Relaxed structures from a DFT study of Pt on Si's site at the 30° Shockley partial in Si (Fd-3m)

They can include metastable forms and reference structures, such as a clean host or a free molecule. Learned potentials proposed many of the starting structures, and made any amorphous part.

The defect in the dipole's cell (PtSi575, charge +1, net moment 1 μB), relaxed in r2SCAN:
576
Lattice="20.5541 -18.8822 0.9265 19.5229 18.8822 -0.7957 0 0 15.3992" pbc="T T T"
Si 11.991 9.028 -0.324
Si 27.568 9.825 -0.26
Si 16.5 5.889 -0.155
Si 25.386 6.67 -0.173
Si 25.364 9.019 -0.183
Si 14.231 9.808 -0.209
Si 14.257 12.177 -0.193
Si 16.551 3.532 -0.087
Si 23.233 3.529 -0.072
Si 23.176 5.882 -0.125
Si 18.726 6.666 -0.125
Si 18.707 9.023 -0.142
Si 20.931 9.805 -0.136
Si 20.939 12.162 -0.109
Si 23.158 12.948 -0.132
Si 16.498 12.954 -0.126
Si 16.557 15.316 -0.053
Si 23.192 15.304 -0.067
Si 21.023 2.741 -0.048
Si 18.799 16.107 -0.023
Si 12.379 -0.409 0.142
Si 18.916 -0.396 0.081
Si 14.551 0.39 0.068
Si 21.122 0.387 0.06
Si 25.761 -2.747 0.247
Si 12.422 -2.777 0.269
Si 28.089 -6.656 0.397
Si 10.288 -6.034 0.44
Si 10.283 -3.725 0.439
Si 30.33 -3.433 0.428
Si 30.326 -5.831 0.494
Si 8.048 -6.726 0.558
Si 5.875 -2.774 0.672
Si 32.602 -2.687 0.787
Si 5.949 -0.393 0.849
Si 3.784 0.408 0.94
Si 39.541 -0.406 1.062
Si 37.349 0.402 1.108
Si 32.831 -0.319 1.237
Si 4.056 2.764 1.163
Si 6.326 3.53 1.244
Si 6.374 5.894 1.319
Si 33.164 3.71 1.481
Si 33.134 6.024 1.529
Si 8.624 6.648 1.516
Si 28.703 6.718 1.615
Si 28.689 9.057 1.637
Si 10.875 9.842 1.572
Si 9.184 -0.624 1.718
Si 10.948 2.694 1.68
Si 30.949 2.904 1.653
Si 13.135 5.879 1.677
Si 26.508 5.896 1.741
Si 15.357 9.03 1.729
Si 13.172 3.516 1.761
Si 26.555 3.543 1.79
Si 19.845 5.88 1.809
Si 15.367 6.667 1.755
Si 22.062 6.663 1.801
Si 22.039 9.016 1.786
Si 17.589 9.809 1.778
Si 24.255 9.798 1.752
Si 24.254 12.147 1.775
Si 17.606 12.17 1.804
Si 19.836 12.952 1.825
Si 28.843 -0.366 1.936
Si 24.483 0.391 1.936
Si 17.681 2.745 1.861
Si 24.355 2.745 1.853
Si 19.9 3.526 1.867
Si 19.885 15.31 1.895
Si 22.11 16.106 1.881
Si 15.597 -0.397 2.042
Si 22.277 -0.398 1.975
Si 11.244 0.368 2.038
Si 17.803 0.392 2.003
Si 17.919 -16.114 2.098
Si 20.165 -15.312 2.069
Si 20.181 -3.53 2.113
Si 15.726 -2.751 2.13
Si 22.399 -2.75 2.116
Si 20.236 -12.957 2.159
Si 22.469 -12.176 2.171
Si 15.83 -12.124 2.232
Si 15.827 -9.78 2.245
Si 22.485 -9.816 2.199
Si 18.045 -9.011 2.202
Si 24.719 -9.038 2.243
Si 18.019 -6.66 2.185
Si 24.71 -6.675 2.22
Si 13.571 -5.902 2.249
Si 20.237 -5.883 2.172
Si 13.527 -3.549 2.196
Si 26.908 -3.521 2.212
Si 26.943 -5.887 2.296
Si 9.168 -2.884 2.331
Si 29.134 -2.696 2.289
Si 30.902 0.64 2.256
Si 29.199 -9.851 2.398
Si 11.388 -9.063 2.357
Si 11.376 -6.724 2.376
Si 31.449 -6.656 2.452
Si 6.942 -5.957 2.502
Si 6.96 -3.618 2.547
Si 33.694 -5.891 2.639
Si 33.742 -3.517 2.711
Si 7.253 0.364 2.698
Si 36.012 -2.767 2.805
Si 2.712 -0.407 2.857
Si 0.519 0.398 2.907
Si 36.288 -0.41 3.031
Si 34.128 0.404 3.107
Si 7.472 2.705 3.151
Si 34.212 2.776 3.334
Si 9.744 3.433 3.536
Si 29.804 3.729 3.55
Si 9.751 5.824 3.475
Si 32.014 6.754 3.47
Si 11.991 9.03 3.525
Si 29.786 6.036 3.557
Si 11.986 6.649 3.574
Si 14.228 9.819 3.638
Si 27.583 9.811 3.59
Si 14.318 2.737 3.727
Si 27.664 2.773 3.714
Si 16.496 5.883 3.696
Si 23.185 5.882 3.723
Si 18.722 6.664 3.725
Si 25.396 6.674 3.674
Si 18.707 9.022 3.705
Si 25.37 9.023 3.667
Si 20.932 9.806 3.714
Si 14.249 12.192 3.656
Si 20.945 12.163 3.739
Si 23.168 12.949 3.716
Si 16.493 12.956 3.73
Si 27.704 0.406 3.835
Si 21.031 2.743 3.801
Si 16.545 3.525 3.766
Si 23.239 3.528 3.776
Si 16.547 15.316 3.807
Si 23.214 15.307 3.778
Si 18.787 16.105 3.834
Si 18.958 -0.392 3.919
Si 25.531 -0.396 3.909
Si 14.438 0.387 3.949
Si 21.164 0.39 3.897
Si 21.254 -16.116 3.992
Si 23.502 -15.321 4.017
Si 19.058 -2.746 4.028
Si 12.225 -0.427 4.048
Si 16.889 -15.303 4.066
Si 23.572 -12.963 4.098
Si 16.924 -12.946 4.128
Si 19.142 -12.164 4.096
Si 19.149 -9.807 4.122
Si 21.372 -9.028 4.122
Si 21.353 -6.671 4.105
Si 16.905 -5.884 4.111
Si 23.579 -5.895 4.13
Si 16.85 -3.532 4.055
Si 23.528 -3.538 4.063
Si 12.414 -2.773 4.127
Si 25.749 -2.744 4.1
Si 25.815 -12.188 4.161
Si 25.842 -9.82 4.182
Si 14.714 -9.014 4.18
Si 14.693 -6.667 4.165
Si 28.092 -6.66 4.246
Si 12.505 -9.803 4.266
Si 28.082 -9.04 4.296
Si 10.245 -5.914 4.299
Si 30.33 -5.84 4.34
Si 10.224 -3.553 4.303
Si 30.346 -3.451 4.275
Si 8.046 -6.725 4.41
Si 5.917 -2.794 4.514
Si 32.629 -2.73 4.64
Si 6.129 -0.431 4.636
Si 3.92 0.39 4.743
Si 30.939 0.618 4.713
Si 32.99 -0.399 5.002
Si 39.491 -0.409 4.953
Si 37.299 0.398 5.017
Si 4.072 2.754 5
Si 6.337 3.518 5.075
Si 6.382 5.886 5.16
Si 33.128 3.626 5.276
Si 33.145 5.96 5.347
Si 30.935 2.867 5.381
Si 8.628 6.644 5.361
Si 10.873 9.839 5.423
Si 10.918 2.68 5.545
Si 13.125 5.868 5.529
Si 28.694 6.727 5.52
Si 28.687 9.063 5.513
Si 13.155 3.5 5.615
Si 26.549 3.549 5.642
Si 26.501 5.9 5.6
Si 15.36 6.66 5.602
Si 22.066 6.663 5.648
Si 15.354 9.024 5.572
Si 22.039 9.015 5.635
Si 17.589 9.803 5.626
Si 24.255 9.795 5.603
Si 24.25 12.144 5.63
Si 17.61 12.162 5.649
Si 28.992 -0.357 5.686
Si 17.688 2.747 5.708
Si 24.351 2.746 5.71
Si 19.906 3.528 5.715
Si 19.848 5.882 5.656
Si 19.84 12.949 5.671
Si 19.894 15.307 5.738
Si 22.121 16.105 5.722
Si 15.633 -0.397 5.847
Si 17.83 0.395 5.824
Si 24.448 0.392 5.83
Si 20.183 -15.316 5.942
Si 22.251 -0.4 5.853
Si 17.96 -16.116 5.968
Si 20.238 -12.958 6.012
Si 22.467 -12.171 6.025
Si 18.015 -6.666 6.038
Si 20.233 -5.887 6.024
Si 13.533 -3.55 6.046
Si 20.177 -3.533 5.965
Si 22.393 -2.752 5.969
Si 15.731 -2.75 5.973
Si 11.087 0.348 5.989
Si 15.83 -12.146 6.065
Si 15.826 -9.798 6.091
Si 22.488 -9.812 6.05
Si 18.041 -9.018 6.051
Si 24.721 -9.033 6.095
Si 24.716 -6.669 6.069
Si 13.575 -5.901 6.095
Si 26.95 -5.879 6.141
Si 26.919 -3.511 6.057
Si 29.156 -2.691 6.123
Si 29.199 -9.855 6.246
Si 11.384 -9.054 6.196
Si 11.377 -6.719 6.185
Si 31.444 -6.66 6.306
Si 9.143 -2.877 6.311
Si 6.937 -5.962 6.359
Si 6.942 -3.624 6.427
Si 33.689 -5.901 6.505
Si 33.731 -3.533 6.581
Si 35.993 -2.768 6.666
Si 2.776 -0.408 6.655
Si 0.584 0.396 6.718
Si 7.088 0.391 6.651
Si 36.153 -0.405 6.926
Si 9.14 -0.623 6.963
Si 33.948 0.417 7.023
Si 7.438 2.722 7.022
Si 34.166 2.776 7.175
Si 9.742 5.828 7.329
Si 32.033 6.719 7.295
Si 9.725 3.44 7.392
Si 29.851 3.549 7.386
Si 29.834 5.907 7.395
Si 11.981 6.646 7.425
Si 11.99 9.025 7.373
Si 27.57 9.822 7.446
Si 16.5 5.89 7.544
Si 25.387 6.67 7.532
Si 25.365 9.019 7.52
Si 14.232 9.801 7.486
Si 14.26 12.166 7.5
Si 27.852 0.417 7.627
Si 14.33 2.738 7.573
Si 27.665 2.763 7.56
Si 16.551 3.533 7.612
Si 23.239 3.53 7.632
Si 23.177 5.882 7.578
Si 18.726 6.667 7.574
Si 18.707 9.023 7.556
Si 20.931 9.805 7.564
Si 20.939 12.161 7.591
Si 16.5 12.946 7.574
Si 23.158 12.947 7.568
Si 16.56 15.305 7.644
Si 23.192 15.304 7.633
Si 25.639 -0.397 7.727
Si 21.028 2.742 7.654
Si 18.801 16.102 7.677
Si 21.289 -16.119 7.843
Si 12.378 -0.408 7.842
Si 18.917 -0.395 7.78
Si 14.551 0.391 7.768
Si 21.122 0.388 7.759
Si 16.862 -15.316 7.908
Si 23.526 -15.324 7.864
Si 23.58 -12.965 7.942
Si 19.133 -12.171 7.944
Si 16.842 -3.533 7.907
Si 23.532 -3.535 7.91
Si 19.05 -2.748 7.879
Si 25.758 -2.747 7.945
Si 16.912 -12.958 7.974
Si 25.822 -12.195 8.006
Si 19.147 -9.813 7.97
Si 25.843 -9.826 8.029
Si 14.709 -9.028 8.026
Si 21.37 -9.03 7.972
Si 14.684 -6.678 8.016
Si 21.355 -6.672 7.954
Si 16.894 -5.887 7.961
Si 23.582 -5.893 7.978
Si 12.421 -2.776 7.971
Si 12.497 -9.817 8.109
Si 28.082 -9.044 8.144
Si 28.086 -6.664 8.096
Si 10.284 -3.726 8.145
Si 30.326 -3.451 8.13
Si 10.288 -6.036 8.15
Si 30.321 -5.842 8.193
Si 8.049 -6.728 8.262
Si 5.875 -2.775 8.372
Si 32.596 -2.727 8.505
Si 5.949 -0.394 8.549
Si 3.784 0.407 8.639
Si 39.551 -0.412 8.762
Si 37.361 0.391 8.812
Si 4.052 2.761 8.869
Si 6.323 3.528 8.947
Si 32.815 -0.386 8.953
Si 6.372 5.892 9.019
Si 33.115 3.602 9.142
Si 33.141 5.939 9.199
Si 8.622 6.644 9.216
Si 28.711 6.711 9.324
Si 28.694 9.05 9.342
Si 10.872 9.833 9.271
Si 9.184 -0.624 9.419
Si 10.945 2.695 9.379
Si 30.911 2.868 9.353
Si 13.134 5.879 9.377
Si 26.513 5.894 9.445
Si 15.357 9.028 9.428
Si 13.171 3.516 9.46
Si 26.569 3.542 9.499
Si 19.844 5.881 9.509
Si 15.366 6.666 9.454
Si 22.062 6.663 9.502
Si 22.039 9.016 9.487
Si 17.589 9.806 9.478
Si 24.254 9.798 9.453
Si 24.253 12.147 9.476
Si 17.607 12.166 9.503
Si 19.836 12.951 9.525
Si 28.829 -0.384 9.636
Si 24.482 0.389 9.635
Si 17.682 2.746 9.561
Si 24.365 2.744 9.559
Si 19.902 3.526 9.567
Si 19.886 15.308 9.596
Si 22.11 16.106 9.581
Si 15.597 -0.398 9.742
Si 22.275 -0.399 9.674
Si 11.244 0.369 9.739
Si 17.803 0.393 9.703
Si 17.964 -16.123 9.799
Si 20.186 -15.32 9.781
Si 20.179 -3.533 9.812
Si 15.726 -2.752 9.83
Si 22.397 -2.752 9.815
Si 20.239 -12.962 9.856
Si 15.825 -12.157 9.915
Si 22.468 -12.179 9.87
Si 15.824 -9.807 9.938
Si 22.485 -9.819 9.898
Si 18.038 -9.023 9.897
Si 24.717 -9.042 9.943
Si 18.016 -6.67 9.883
Si 24.706 -6.68 9.919
Si 13.571 -5.903 9.949
Si 20.234 -5.888 9.87
Si 13.527 -3.55 9.896
Si 26.898 -3.531 9.91
Si 26.938 -5.895 9.994
Si 9.167 -2.882 10.033
Si 29.122 -2.713 9.985
Si 30.891 0.606 9.951
Si 29.197 -9.857 10.097
Si 11.395 -9.078 10.069
Si 11.38 -6.735 10.084
Si 31.446 -6.668 10.15
Si 6.942 -5.957 10.204
Si 6.959 -3.618 10.248
Si 33.699 -5.926 10.34
Si 33.747 -3.567 10.401
Si 7.252 0.365 10.398
Si 36.012 -2.789 10.502
Si 2.715 -0.407 10.557
Si 0.524 0.397 10.607
Si 36.292 -0.434 10.726
Si 34.125 0.352 10.798
Si 7.472 2.705 10.853
Si 34.205 2.725 11.008
Si 9.743 3.432 11.236
Si 9.75 5.824 11.175
Si 32.047 6.682 11.159
Si 11.99 9.028 11.226
Si 29.832 3.704 11.264
Si 29.801 6.013 11.263
Si 11.986 6.647 11.275
Si 14.23 9.809 11.341
Si 27.584 9.809 11.291
Si 14.317 2.737 11.426
Si 27.679 2.762 11.429
Si 16.494 5.884 11.396
Si 23.186 5.881 11.424
Si 18.721 6.664 11.425
Si 25.398 6.673 11.375
Si 18.706 9.022 11.406
Si 25.37 9.023 11.367
Si 20.93 9.806 11.414
Si 14.252 12.178 11.36
Si 20.944 12.164 11.439
Si 16.494 12.948 11.431
Si 23.166 12.95 11.416
Si 27.698 0.395 11.535
Si 21.032 2.742 11.501
Si 16.544 3.526 11.465
Si 23.243 3.527 11.478
Si 16.549 15.308 11.504
Si 23.213 15.308 11.478
Si 18.786 16.106 11.533
Si 18.958 -0.394 11.618
Si 25.524 -0.401 11.608
Si 14.438 0.387 11.649
Si 21.164 0.389 11.597
Si 21.251 -16.118 11.707
Si 16.878 -15.322 11.748
Si 23.5 -15.323 11.73
Si 19.058 -2.748 11.727
Si 12.225 -0.427 11.748
Si 16.917 -12.963 11.82
Si 23.569 -12.965 11.799
Si 19.134 -12.172 11.788
Si 19.144 -9.814 11.818
Si 21.368 -9.033 11.82
Si 21.349 -6.676 11.804
Si 16.903 -5.89 11.808
Si 23.576 -5.899 11.829
Si 16.849 -3.537 11.754
Si 23.524 -3.542 11.762
Si 12.415 -2.773 11.826
Si 25.745 -2.749 11.799
Si 25.812 -12.192 11.862
Si 25.838 -9.825 11.882
Si 14.714 -9.027 11.872
Si 14.693 -6.677 11.861
Si 28.084 -6.672 11.945
Si 12.52 -9.855 11.969
Si 28.078 -9.049 11.995
Si 10.245 -5.916 11.999
Si 30.321 -5.861 12.038
Si 10.225 -3.554 12.004
Si 30.326 -3.479 11.968
Si 8.046 -6.726 12.111
Si 5.916 -2.793 12.214
Si 32.612 -2.799 12.312
Si 6.128 -0.431 12.337
Si 3.92 0.39 12.445
Si 30.933 0.579 12.407
Si 32.968 -0.487 12.662
Si 39.492 -0.407 12.65
Si 37.299 0.394 12.708
Si 4.074 2.754 12.705
Si 6.339 3.518 12.778
Si 6.381 5.886 12.86
Si 33.195 3.523 13.005
Si 30.964 2.814 13.112
Si 33.169 5.894 13.075
Si 8.628 6.644 13.062
Si 10.872 9.838 13.124
Si 10.919 2.68 13.245
Si 13.125 5.869 13.23
Si 28.702 6.72 13.216
Si 28.69 9.058 13.211
Si 13.157 3.501 13.315
Si 26.556 3.545 13.344
Si 26.505 5.898 13.299
Si 15.36 6.66 13.305
Si 22.064 6.662 13.346
Si 15.355 9.024 13.278
Si 22.038 9.015 13.334
Si 17.589 9.803 13.328
Si 24.254 9.796 13.301
Si 24.249 12.145 13.329
Si 28.982 -0.373 13.384
Si 17.686 2.746 13.407
Si 24.354 2.744 13.412
Si 19.903 3.527 13.413
Si 19.847 5.882 13.355
Si 17.61 12.163 13.352
Si 19.84 12.951 13.371
Si 19.892 15.309 13.438
Si 22.12 16.106 13.422
Si 15.632 -0.398 13.546
Si 17.829 0.394 13.523
Si 24.448 0.39 13.531
Si 22.25 -0.401 13.554
Si 17.9 -16.12 13.683
Si 20.149 -15.314 13.655
Si 20.226 -12.958 13.71
Si 22.461 -12.174 13.724
Si 22.483 -9.814 13.749
Si 18.039 -9.023 13.748
Si 18.013 -6.669 13.736
Si 20.231 -5.889 13.723
Si 13.534 -3.553 13.744
Si 20.176 -3.534 13.665
Si 15.731 -2.752 13.671
Si 22.393 -2.754 13.669
Si 11.088 0.349 13.688
Si 15.831 -12.152 13.758
Si 15.822 -9.8 13.787
Si 24.718 -9.036 13.795
Si 24.712 -6.672 13.769
Si 13.576 -5.906 13.79
Si 26.947 -5.884 13.841
Si 26.913 -3.517 13.756
Si 29.151 -2.703 13.821
Si 29.198 -9.856 13.947
Si 11.391 -9.069 13.883
Si 11.381 -6.731 13.878
Si 31.441 -6.661 14.007
Si 9.142 -2.874 14.008
Si 6.936 -5.96 14.057
Si 6.941 -3.622 14.126
Si 33.688 -5.907 14.205
Si 33.728 -3.537 14.276
Si 35.989 -2.773 14.358
Si 2.773 -0.406 14.356
Si 0.58 0.398 14.419
Si 7.088 0.393 14.351
Si 36.155 -0.4 14.612
Si 33.93 0.385 14.603
Si 9.139 -0.621 14.662
Si 7.443 2.723 14.722
Pt 34.125 2.709 14.969
Si 9.743 5.829 15.029
Si 32.036 6.712 14.989
Si 9.729 3.441 15.092
Si 29.867 3.542 15.09
Si 29.837 5.904 15.094
Si 11.982 6.648 15.125
Si 27.856 0.415 15.326
Si 14.331 2.737 15.273
Si 27.672 2.762 15.263
Si 25.64 -0.396 15.428
Si 21.275 -16.116 15.541
Si 16.77 -15.277 15.63
Si 23.519 -15.322 15.563
Si 23.577 -12.963 15.641
Si 19.137 -12.164 15.646
Si 16.841 -3.533 15.606
Si 23.533 -3.534 15.61
Si 19.05 -2.749 15.579
Si 16.899 -12.927 15.686
Si 25.821 -12.193 15.706
Si 19.142 -9.805 15.671
Si 25.844 -9.823 15.729
Si 14.709 -9.029 15.724
Si 21.37 -9.029 15.672
Si 14.683 -6.678 15.714
Si 21.354 -6.67 15.654
Si 16.894 -5.888 15.661
Si 23.582 -5.893 15.678
Si 12.497 -9.819 15.802
Si 28.084 -9.039 15.844
